Relaxed structures from a DFT study of these cases:
- Mg on In's site with added H near the interface of amorphous HfO2 on amorphous In3GaZn2O8
- Mg on In's site near the interface of amorphous HfO2 on amorphous In3GaZn2O8

They can include metastable forms and reference structures, such as a clean host or a free molecule. Learned potentials proposed many of the starting structures, and made any amorphous part.

A periodic cell (Ga10Hf40In29MgO160Zn20, charge -1), relaxed in r2SCAN:
260
Lattice="11 0 0 0 11 0 0 0 26.6804" pbc="T T T"
O 4.34 5.726 0.323
In 1.72 9.248 0.273
O 5.056 10.999 0.52
Ga 0.837 4.074 0.745
O 3.47 8.252 0.726
O 10.506 5.386 0.911
In 9.617 1.827 0.954
Zn 5.06 1.867 1.085
O 0.396 7.777 1.128
O 6.992 5.289 1.431
Zn 6.899 7.385 1.429
O 7.418 9.645 1.481
O 8.848 7.331 1.588
In 9.619 9.378 1.801
O 0.575 2.608 1.917
O 0.708 10.195 1.923
In 1.865 0.944 2.029
O 1.933 5.036 1.994
In 4.853 9.498 1.967
In 3.653 6.489 2.102
Zn 7.221 0.403 2.291
In 8.875 5.254 2.335
O 3.562 2.152 2.423
Ga 0.727 6.448 2.407
O 9.237 0.395 2.485
O 6.416 2.26 2.518
Zn 5.928 4.107 2.479
O 9.129 3.188 2.752
O 5.374 7.598 2.76
O 3.127 10.397 2.964
Zn 3.021 3.786 3.319
O 2.115 7.326 3.291
O 4.588 5.012 3.47
O 5.789 10.694 3.547
O 10.503 5.903 3.666
Zn 4.261 0.857 3.833
In 1.549 9.228 3.753
O 10.27 9.077 3.896
Zn 7.751 2.42 3.979
In 10.981 3.392 3.979
O 0.699 1.272 4.245
O 7.874 5.616 4.223
In 9.953 0.12 4.529
In 5.749 6.58 4.67
In 9.229 7.364 4.674
O 1.849 3.908 4.822
O 7.27 8.093 4.865
O 8.012 0.683 4.952
In 6.638 9.941 5.344
O 3.508 1.36 5.476
O 9.763 3.633 5.625
O 7.024 3.083 5.674
O 3.837 6.901 5.721
Ga 8.051 4.643 5.843
O 1.85 9.196 5.812
In 1.543 1.267 6.225
In 2.604 5.248 6.252
O 4.731 9.712 6.335
O 6.293 5.495 6.353
O 10.693 0.074 6.519
O 9.863 7.982 6.539
Ga 3.376 8.445 6.605
Ga 4.247 0.42 6.903
Zn 5.477 3.578 6.906
In 7.615 1.438 6.982
Zn 0.297 9.19 6.989
O 7.461 10.365 7.216
O 5.554 1.568 7.428
O 8.804 5.348 7.394
O 0.96 5.574 7.423
O 3.803 4.221 7.535
In 10.533 4.008 7.666
O 2.697 0.338 7.856
O 0.853 2.324 7.923
Ga 9.072 7.096 7.908
O 9.076 2.335 8.084
Zn 6.334 6.073 8.158
O 2.955 8.094 8.39
In 10.324 0.596 8.574
O 7.482 7.606 8.698
O 6.338 4.065 8.791
O 0.508 9.768 8.862
Zn 1.323 6.641 9.015
In 7.016 9.705 9.117
O 10.31 7.029 9.256
Zn 2.1 2.059 9.395
Zn 5.405 1.312 9.462
In 2.618 9.918 9.496
In 4.332 4.487 9.615
O 4.923 10.391 9.563
O 7.282 1.202 9.702
O 9.066 10.053 9.728
In 8.012 3.375 9.772
O 10.023 4.272 9.789
O 5.273 6.443 9.757
O 3.985 2.461 9.895
O 2.654 5.679 10.156
Mg 3.644 7.387 10.272
Ga 10.491 8.789 10.269
O 10.439 1.248 10.518
O 2.294 0.524 10.75
O 1.201 7.895 10.673
Ga 9.75 5.944 10.791
In 6.903 7.077 11.026
O 1.655 3.031 11.182
O 7.967 5.282 11.159
O 6.61 9.128 11.15
In 8.54 0.589 11.254
O 9.11 7.689 11.345
O 3.477 9.002 11.44
In 10.617 3.083 11.62
Ga 5.037 10.045 11.563
O 8.501 2.717 11.776
Zn 0.75 0.4 11.861
In 3.555 1.956 11.951
In 2.064 4.905 12.022
O 4.063 4.102 12.071
O 10.859 9.69 12.062
O 5.381 0.844 12.208
O 10.864 5.269 12.154
O 5.44 6.785 12.579
In 1.483 8.327 12.698
Zn 8.084 4.261 12.911
O 8.078 10.722 13.039
In 9.191 8.816 13.118
O 10.794 1.518 13.156
Ga 5.016 5.143 13.218
O 2.267 6.467 13.449
O 2.592 1.006 13.575
O 5.149 9.83 13.65
O 6.409 4.082 13.762
O 1.222 3.91 13.912
O 10.755 7.566 13.882
Zn 5.862 8.029 13.996
Hf 6.342 0.387 14.18
O 7.746 7.871 14.183
O 9.259 4.679 14.39
Hf 0.102 5.665 14.361
Zn 3.361 10.383 14.359
Zn 9.756 0.727 14.677
Hf 1.167 2.065 14.673
O 2.263 8.774 14.688
O 4.346 5.304 14.978
O 5.222 1.93 15.065
O 8.053 0.444 15.397
Hf 3.125 6.956 15.363
O 0.452 10.943 15.383
Zn 8.351 6.745 15.547
O 10.411 2.438 15.669
Hf 5.842 3.91 15.727
O 4.886 7.966 15.692
O 1.541 5.831 15.955
O 2.457 2.405 16.216
O 5.82 10.748 16.155
O 6.997 5.457 16.345
O 10.055 5.997 16.257
O 3.092 10.755 16.309
O 7.512 2.829 16.369
Hf 9.272 3.922 16.387
Hf 1.352 9.747 16.645
Hf 4.345 1.235 16.818
O 7.636 7.93 17.079
Hf 5.81 8.935 17.192
Hf 7.793 0.944 17.311
O 4.687 3.408 17.316
O 2.501 7.836 17.325
O 10.799 8.31 17.389
O 0.116 4.107 17.61
Hf 0.644 6.442 17.691
O 9.481 10.69 17.658
Hf 1.998 3.329 17.902
O 8.632 4.658 18.206
O 5.939 1.283 18.298
O 9.224 2.065 18.291
Hf 7.089 6.027 18.321
Hf 9.033 8.82 18.335
O 5.295 7.385 18.427
O 4.491 9.895 18.536
O 7.226 10.042 18.521
O 1.284 10.671 18.474
O 3.357 1.906 18.667
O 2.187 5.168 18.759
O 0.885 2.135 19.126
Hf 10.477 0.56 19.235
O 5.981 4.823 19.326
Hf 3.581 8.141 19.326
Hf 5.234 3.01 19.414
Hf 10.036 3.67 19.43
O 10.672 5.863 19.524
O 8.346 7.187 19.496
O 1.458 7.707 19.745
O 9.999 9.488 20.01
Hf 5.909 10.708 20.033
Hf 2.501 0.665 20.062
O 6.813 2.434 20.499
O 4.512 1.036 20.717
O 9.822 1.933 20.729
O 8.705 4.497 20.737
Hf 1.517 5.769 20.654
O 3.613 6.604 20.669
O 2.722 9.693 20.721
O 5.114 9.058 20.933
O 0.646 0.177 21.008
O 4.285 3.693 21.127
O 0.477 3.986 21.053
Hf 9.289 6.343 21.139
Hf 0.702 9.071 21.189
O 7.345 10.677 21.39
O 2.301 1.92 21.702
O 0.091 6.975 21.902
Hf 7.479 3.47 21.988
Hf 0.323 2.138 22.078
O 8.027 7.613 22.097
Hf 4.395 5.49 22.198
O 6.408 5.197 22.381
O 2.259 5.628 22.547
Hf 4.144 2.142 22.634
Hf 3.912 9.127 22.572
Hf 8.204 9.529 22.664
O 1.962 8.558 22.82
O 10.219 9.401 22.803
O 4.186 0.026 23.113
O 8.852 5.365 23.094
O 6.181 2.35 23.256
O 8.881 2.608 23.287
O 4.805 7.359 23.281
O 4.034 4.048 23.614
O 0.607 0.661 23.735
O 0.429 3.237 23.82
Hf 7.254 6.585 23.801
Hf 1.346 6.866 23.824
O 7.269 8.648 24.269
O 8.609 10.918 24.262
Hf 9.723 4.193 24.54
O 3.209 1.833 24.555
Hf 7.514 1.703 24.685
Hf 10.504 10.242 24.695
O 6.126 0.182 24.929
O 10.926 5.901 24.907
O 3.743 9.192 24.86
O 5.755 5.778 24.999
O 2.799 6.298 25.055
O 0.581 8.497 25.246
Hf 4.119 0.113 25.258
Hf 1.174 1.882 25.278
O 8.049 3.501 25.51
O 8.393 6.27 25.501
Hf 3.864 4.3 25.584
Hf 4.483 7.373 25.585
Hf 7.278 9.884 26.082
O 10.838 0.557 26.212
O 10.601 3.115 26.203
O 9.285 9.142 26.224
O 5.295 3.126 26.341
O 2.171 3.506 26.281
Zn 6.756 4.679 26.308
Hf 10.026 7.105 26.353
O 2.381 0.306 26.514
O 7.921 0.954 26.649
O 6.038 8.28 26.563

A periodic cell (Ga10Hf40In29MgO160Zn20, net moment 1 μB), relaxed in r2SCAN:
260
Lattice="11 0 0 0 11 0 0 0 26.6804" pbc="T T T"
O 4.343 5.738 0.329
In 1.719 9.248 0.263
O 5.055 0.013 0.516
Ga 0.837 4.079 0.748
O 3.47 8.259 0.725
O 10.506 5.392 0.917
In 9.622 1.832 0.958
Zn 5.061 1.878 1.086
O 0.396 7.786 1.13
O 6.999 5.293 1.431
Zn 6.897 7.383 1.423
O 7.407 9.656 1.479
O 8.845 7.338 1.588
In 9.604 9.391 1.793
O 0.578 2.61 1.921
O 0.692 10.219 1.899
In 1.883 0.956 1.972
O 1.937 5.049 1.99
In 4.86 9.505 1.957
In 3.653 6.504 2.11
Zn 7.211 0.417 2.28
In 8.877 5.257 2.344
O 3.563 2.167 2.423
Ga 0.726 6.453 2.409
O 9.222 0.406 2.487
O 6.419 2.272 2.517
Zn 5.92 4.117 2.467
O 9.135 3.194 2.776
O 5.38 7.607 2.763
O 3.122 10.413 2.928
Zn 3.018 3.802 3.314
O 2.109 7.343 3.293
O 4.593 5.021 3.474
O 5.777 10.707 3.546
O 10.5 5.917 3.669
In 1.525 9.253 3.696
Zn 4.236 0.859 3.83
O 10.251 9.089 3.884
Zn 7.737 2.428 3.983
In 10.987 3.386 3.993
O 7.878 5.619 4.242
O 0.67 1.281 4.273
In 9.932 0.121 4.528
In 5.759 6.579 4.669
In 9.229 7.376 4.664
O 1.847 3.958 4.812
O 7.273 8.094 4.892
O 7.995 0.687 4.964
In 6.622 9.944 5.332
O 3.485 1.355 5.481
O 7.039 3.093 5.695
O 9.79 3.663 5.653
O 3.825 6.917 5.682
O 1.832 9.315 5.75
Ga 8.073 4.648 5.861
In 1.525 1.168 6.229
In 2.609 5.271 6.245
O 4.721 9.712 6.338
O 6.302 5.509 6.373
O 10.65 0.038 6.535
O 9.912 7.934 6.542
Ga 3.327 8.474 6.521
Ga 4.241 0.423 6.896
Zn 5.489 3.595 6.913
In 7.609 1.429 6.985
Zn 0.324 9.174 6.997
O 7.426 10.357 7.223
O 5.544 1.577 7.429
O 8.809 5.316 7.446
O 3.815 4.258 7.543
O 1.029 5.536 7.534
In 10.559 3.982 7.683
O 2.711 0.312 7.889
O 0.844 2.271 7.922
Ga 9.118 7.062 7.912
O 9.068 2.326 8.099
Zn 6.345 6.08 8.177
O 2.77 8.1 8.248
In 10.319 0.592 8.575
O 7.535 7.579 8.735
O 6.327 4.072 8.812
O 0.491 9.759 8.889
Zn 1.444 6.714 9.035
In 6.986 9.68 9.112
O 10.386 7.015 9.261
Zn 5.39 1.317 9.447
Zn 2.133 1.966 9.351
In 2.666 9.809 9.506
In 4.31 4.512 9.599
O 4.915 10.384 9.6
O 7.261 1.202 9.711
O 9.025 10.046 9.734
In 8.005 3.366 9.769
O 10.033 4.247 9.806
O 5.289 6.444 9.789
O 3.977 2.478 9.888
Ga 10.435 8.8 10.227
O 2.678 5.795 10.295
O 10.422 1.209 10.533
O 2.32 0.469 10.731
O 1.189 7.911 10.705
Ga 9.787 5.916 10.786
In 6.973 7.063 11.023
Mg 3.932 7.201 10.991
O 1.649 2.995 11.171
O 7.997 5.274 11.177
O 6.578 9.087 11.157
In 8.508 0.582 11.259
O 9.144 7.682 11.316
O 3.458 9.021 11.529
In 10.609 3.046 11.617
Ga 5.042 10.07 11.584
Zn 0.774 0.393 11.839
O 8.492 2.703 11.784
In 3.556 1.938 11.933
O 10.917 9.649 12.019
O 4.053 4.095 12.068
In 2.034 4.837 12.082
O 5.402 0.854 12.218
O 10.867 5.258 12.171
O 5.295 6.79 12.505
In 1.478 8.338 12.773
Zn 8.088 4.246 12.922
O 8.104 10.66 13.039
In 9.18 8.778 13.111
O 10.809 1.478 13.153
Ga 4.986 5.129 13.239
O 2.349 6.492 13.406
O 2.602 0.994 13.564
O 5.168 9.829 13.652
O 6.408 4.124 13.766
O 1.212 3.9 13.933
O 10.749 7.564 13.887
O 7.716 7.677 14.023
Zn 5.85 8.018 13.967
Hf 6.348 0.395 14.204
O 9.262 4.64 14.4
Hf 0.071 5.646 14.382
Zn 3.377 10.384 14.371
Zn 9.771 0.703 14.693
Hf 1.178 2.033 14.69
O 2.276 8.772 14.711
O 4.334 5.293 14.99
O 5.224 1.93 15.064
O 8.059 0.435 15.391
Hf 3.135 6.958 15.385
O 0.473 10.929 15.376
Zn 8.312 6.722 15.537
O 10.42 2.414 15.666
Hf 5.843 3.903 15.742
O 4.907 7.958 15.673
O 1.524 5.845 15.931
O 5.821 10.748 16.148
O 2.464 2.402 16.217
O 10.036 5.989 16.253
O 3.097 10.755 16.309
O 7.512 2.818 16.357
Hf 9.277 3.899 16.405
O 6.976 5.456 16.358
Hf 1.361 9.739 16.669
Hf 4.347 1.232 16.832
O 7.65 7.949 17.03
Hf 5.814 8.933 17.192
Hf 7.799 0.94 17.317
O 4.69 3.406 17.321
O 2.51 7.835 17.316
O 10.807 8.306 17.383
O 0.121 4.106 17.602
Hf 0.645 6.437 17.693
O 9.487 10.694 17.652
Hf 2.003 3.327 17.908
O 8.63 4.655 18.203
O 5.948 1.28 18.298
O 9.229 2.074 18.274
Hf 7.084 6.025 18.33
Hf 9.038 8.82 18.326
O 5.309 7.387 18.422
O 4.496 9.898 18.525
O 7.227 10.036 18.509
O 1.289 10.674 18.476
O 3.363 1.9 18.667
O 2.186 5.171 18.747
O 0.89 2.136 19.125
Hf 10.481 0.563 19.236
O 5.983 4.822 19.332
Hf 5.24 3.007 19.429
Hf 10.039 3.676 19.436
Hf 3.596 8.146 19.352
O 10.674 5.868 19.515
O 8.346 7.195 19.482
O 1.472 7.711 19.74
O 10.007 9.49 19.997
Hf 5.906 10.703 20.03
Hf 2.503 0.672 20.074
O 6.824 2.439 20.498
O 4.518 1.038 20.716
O 9.823 1.94 20.72
O 8.705 4.507 20.731
Hf 1.522 5.774 20.655
O 3.619 6.591 20.663
O 2.72 9.701 20.724
O 5.098 9.048 20.917
O 0.643 0.182 21.007
O 0.48 3.991 21.047
O 4.289 3.694 21.132
Hf 9.289 6.352 21.14
Hf 0.702 9.075 21.19
O 7.343 10.668 21.379
O 2.301 1.926 21.705
O 0.095 6.98 21.892
Hf 7.484 3.478 21.992
Hf 0.32 2.142 22.081
O 8.025 7.618 22.091
Hf 4.398 5.494 22.21
O 6.411 5.202 22.383
O 2.259 5.634 22.546
Hf 4.147 2.148 22.642
Hf 3.909 9.132 22.581
Hf 8.205 9.532 22.664
O 1.962 8.562 22.819
O 10.22 9.404 22.797
O 4.192 0.031 23.11
O 8.858 5.372 23.087
O 6.186 2.356 23.253
O 8.89 2.614 23.282
O 4.802 7.366 23.278
O 4.035 4.052 23.621
O 0.606 0.669 23.728
O 0.433 3.247 23.817
Hf 7.257 6.589 23.802
Hf 1.347 6.869 23.829
O 7.271 8.651 24.267
O 8.612 10.922 24.257
Hf 9.723 4.204 24.542
O 3.209 1.836 24.553
Hf 7.52 1.707 24.683
Hf 10.505 10.25 24.692
O 6.13 0.188 24.925
O 10.929 5.907 24.911
O 3.742 9.198 24.858
O 5.756 5.788 25
O 2.8 6.303 25.058
O 0.58 8.502 25.242
Hf 4.123 0.12 25.257
Hf 1.172 1.894 25.27
O 8.048 3.509 25.5
O 8.398 6.27 25.498
Hf 3.863 4.31 25.593
Hf 4.484 7.379 25.589
Hf 7.278 9.891 26.079
O 10.838 0.569 26.203
O 10.601 3.125 26.205
O 9.285 9.149 26.223
O 5.296 3.139 26.346
O 2.173 3.505 26.288
Zn 6.759 4.686 26.307
Hf 10.025 7.11 26.358
O 2.38 0.31 26.507
O 7.926 0.961 26.646
O 6.038 8.289 26.562

A periodic cell (Ga10Hf40In29MgO160Zn20, charge +1), relaxed in r2SCAN:
260
Lattice="11 0 0 0 11 0 0 0 26.6804" pbc="T T T"
O 4.342 5.741 0.333
In 1.714 9.251 0.263
O 5.049 0.021 0.525
Ga 0.837 4.083 0.747
O 3.466 8.263 0.728
O 10.503 5.394 0.92
In 9.627 1.834 0.958
Zn 5.036 1.889 1.087
O 0.387 7.792 1.136
O 6.999 5.307 1.431
Zn 6.899 7.396 1.43
O 7.408 9.643 1.478
O 8.842 7.34 1.603
In 9.611 9.392 1.791
O 0.574 2.615 1.922
O 0.692 10.224 1.903
In 1.879 0.96 1.981
O 1.934 5.053 1.992
In 4.846 9.51 1.96
In 3.649 6.51 2.112
Zn 7.197 0.434 2.208
In 8.875 5.255 2.348
O 3.558 2.171 2.434
Zn 5.911 4.125 2.447
Ga 0.721 6.456 2.411
O 9.207 0.407 2.483
O 6.413 2.281 2.514
O 9.13 3.194 2.792
O 5.38 7.614 2.765
O 3.121 10.419 2.94
Zn 3.016 3.81 3.314
O 2.104 7.344 3.3
O 4.596 5.025 3.478
O 5.788 10.722 3.525
O 10.494 5.917 3.672
In 1.523 9.256 3.7
Zn 4.239 0.86 3.838
O 10.247 9.097 3.886
Zn 7.72 2.413 3.978
In 10.992 3.389 3.992
O 0.676 1.284 4.268
O 7.873 5.618 4.256
In 9.931 0.132 4.521
In 5.761 6.577 4.667
In 9.226 7.384 4.659
O 1.848 3.969 4.814
O 7.267 8.088 4.919
O 7.995 0.698 4.976
In 6.624 9.954 5.317
O 3.495 1.365 5.493
O 7.056 3.094 5.717
O 9.804 3.663 5.666
O 3.835 6.925 5.678
O 1.841 9.338 5.753
Ga 8.105 4.644 5.859
In 1.531 1.153 6.226
In 2.621 5.282 6.236
O 4.726 9.732 6.323
O 6.288 5.485 6.388
O 10.644 0.05 6.53
O 9.927 7.926 6.533
Ga 3.339 8.487 6.516
Ga 4.25 0.432 6.909
Zn 5.511 3.597 6.893
In 7.633 1.419 7.004
Zn 0.32 9.183 6.985
O 7.415 10.358 7.222
O 5.555 1.601 7.435
O 3.842 4.247 7.521
O 8.807 5.32 7.45
O 1.059 5.527 7.552
In 10.578 3.984 7.693
O 2.724 0.315 7.909
O 0.86 2.268 7.922
Ga 9.137 7.067 7.913
O 9.089 2.327 8.114
Zn 6.372 6.081 8.188
O 2.8 8.092 8.239
In 10.347 0.598 8.585
O 7.547 7.582 8.727
O 6.333 4.07 8.807
O 0.498 9.774 8.867
Zn 1.47 6.722 9.059
In 7.011 9.678 9.117
Zn 2.156 1.93 9.338
O 10.392 7.017 9.261
Zn 5.41 1.311 9.458
In 2.652 9.768 9.525
In 4.322 4.505 9.594
O 4.944 10.382 9.593
O 7.282 1.212 9.711
O 9.048 10.058 9.741
In 8.015 3.379 9.77
O 10.043 4.253 9.802
O 5.324 6.44 9.794
O 3.989 2.467 9.887
Ga 10.483 8.814 10.248
O 2.718 5.755 10.291
O 10.463 1.208 10.557
O 2.318 0.454 10.725
O 1.213 7.959 10.678
Ga 9.803 5.933 10.783
In 6.988 7.071 11.044
Mg 3.939 7.19 10.978
O 1.66 2.969 11.183
O 8.014 5.28 11.18
O 6.614 9.103 11.172
In 8.535 0.583 11.263
O 9.163 7.693 11.322
O 3.494 9.016 11.517
In 10.616 3.067 11.608
Ga 5.059 10.067 11.575
O 8.505 2.708 11.776
Zn 0.813 0.421 11.895
In 3.57 1.94 11.935
O 4.061 4.068 12.096
In 2.052 4.826 12.077
O 10.896 9.701 12.076
O 5.401 0.855 12.215
O 10.884 5.256 12.162
O 5.298 6.783 12.505
In 1.45 8.323 12.741
Zn 8.091 4.245 12.919
In 9.183 8.794 13.115
O 8.111 10.697 13.059
O 10.768 1.484 13.163
Ga 4.995 5.123 13.244
O 2.329 6.478 13.407
O 2.535 0.948 13.509
O 5.166 9.836 13.651
O 6.416 4.116 13.773
O 1.201 3.87 13.924
O 10.736 7.545 13.883
O 7.71 7.691 14.016
Zn 5.841 8.02 13.965
Hf 6.336 0.4 14.211
O 9.268 4.627 14.395
Hf 0.077 5.636 14.377
Zn 3.363 10.36 14.352
Zn 9.729 0.679 14.67
Hf 1.17 2.006 14.701
O 2.253 8.765 14.689
O 4.337 5.297 14.992
O 5.199 1.931 15.058
O 8.039 0.407 15.416
Hf 3.121 6.96 15.374
O 0.449 10.943 15.379
Zn 8.315 6.74 15.529
O 10.373 2.405 15.632
Hf 5.83 3.902 15.744
O 4.892 7.962 15.665
O 1.519 5.835 15.929
O 5.795 10.749 16.147
O 2.443 2.397 16.209
O 7.003 5.438 16.349
O 10.024 5.988 16.251
O 3.076 10.761 16.282
O 7.494 2.808 16.361
Hf 9.245 3.914 16.411
Hf 1.347 9.737 16.667
Hf 4.337 1.223 16.834
O 7.638 7.946 17.027
Hf 5.801 8.933 17.186
Hf 7.791 0.939 17.332
O 4.669 3.4 17.317
O 2.488 7.84 17.301
O 10.794 8.31 17.377
O 0.112 4.084 17.577
Hf 0.642 6.445 17.688
O 9.478 10.696 17.663
Hf 2.002 3.328 17.907
O 8.626 4.658 18.213
O 5.938 1.276 18.302
O 9.234 2.082 18.26
Hf 7.073 6.037 18.321
Hf 9.027 8.821 18.329
O 5.3 7.383 18.415
O 4.481 9.897 18.515
O 7.215 10.032 18.505
O 1.283 10.674 18.47
O 3.353 1.892 18.662
O 2.172 5.171 18.739
O 0.887 2.139 19.125
Hf 10.479 0.562 19.239
O 5.983 4.814 19.311
Hf 5.231 3.001 19.43
Hf 10.047 3.675 19.437
Hf 3.589 8.146 19.358
O 10.67 5.861 19.503
O 8.338 7.191 19.479
O 1.468 7.71 19.734
O 10.002 9.486 19.996
Hf 5.894 10.694 20.029
Hf 2.498 0.671 20.077
O 6.82 2.443 20.496
O 4.514 1.037 20.715
O 9.82 1.94 20.715
O 8.708 4.5 20.733
Hf 1.518 5.774 20.654
O 3.613 6.582 20.657
O 2.712 9.699 20.723
O 5.082 9.038 20.908
O 0.637 0.18 21.006
O 0.48 3.989 21.045
O 4.286 3.693 21.13
Hf 9.282 6.349 21.137
Hf 0.696 9.072 21.191
O 7.332 10.662 21.376
O 2.297 1.923 21.707
O 0.09 6.978 21.883
Hf 7.483 3.478 21.994
Hf 0.317 2.139 22.084
O 8.023 7.617 22.09
Hf 4.392 5.492 22.213
O 6.407 5.201 22.379
O 2.254 5.634 22.546
Hf 4.144 2.147 22.644
Hf 3.901 9.131 22.584
Hf 8.201 9.532 22.663
O 1.956 8.56 22.819
O 10.215 9.405 22.797
O 4.192 0.029 23.111
O 8.851 5.368 23.087
O 6.184 2.354 23.256
O 8.885 2.61 23.286
O 4.796 7.366 23.276
O 4.032 4.05 23.621
O 0.603 0.668 23.729
O 0.43 3.246 23.817
Hf 7.252 6.586 23.799
Hf 1.345 6.867 23.831
O 7.265 8.648 24.264
O 8.604 10.919 24.266
Hf 9.722 4.199 24.543
O 3.208 1.834 24.555
Hf 7.513 1.709 24.689
Hf 10.503 10.248 24.692
O 6.126 0.186 24.931
O 10.924 5.905 24.91
O 3.736 9.198 24.86
O 5.751 5.789 24.998
O 2.797 6.302 25.059
O 0.577 8.5 25.244
Hf 4.119 0.119 25.26
Hf 1.171 1.893 25.272
O 8.049 3.503 25.511
O 8.392 6.27 25.5
Hf 3.862 4.312 25.594
Hf 4.48 7.38 25.59
Hf 7.28 9.881 26.065
O 10.833 0.569 26.204
O 10.602 3.127 26.206
O 9.284 9.145 26.224
O 2.174 3.504 26.291
Zn 6.765 4.696 26.304
O 5.298 3.146 26.352
Hf 10.024 7.106 26.357
O 2.377 0.312 26.511
O 6.036 8.29 26.562
O 7.914 0.955 26.668
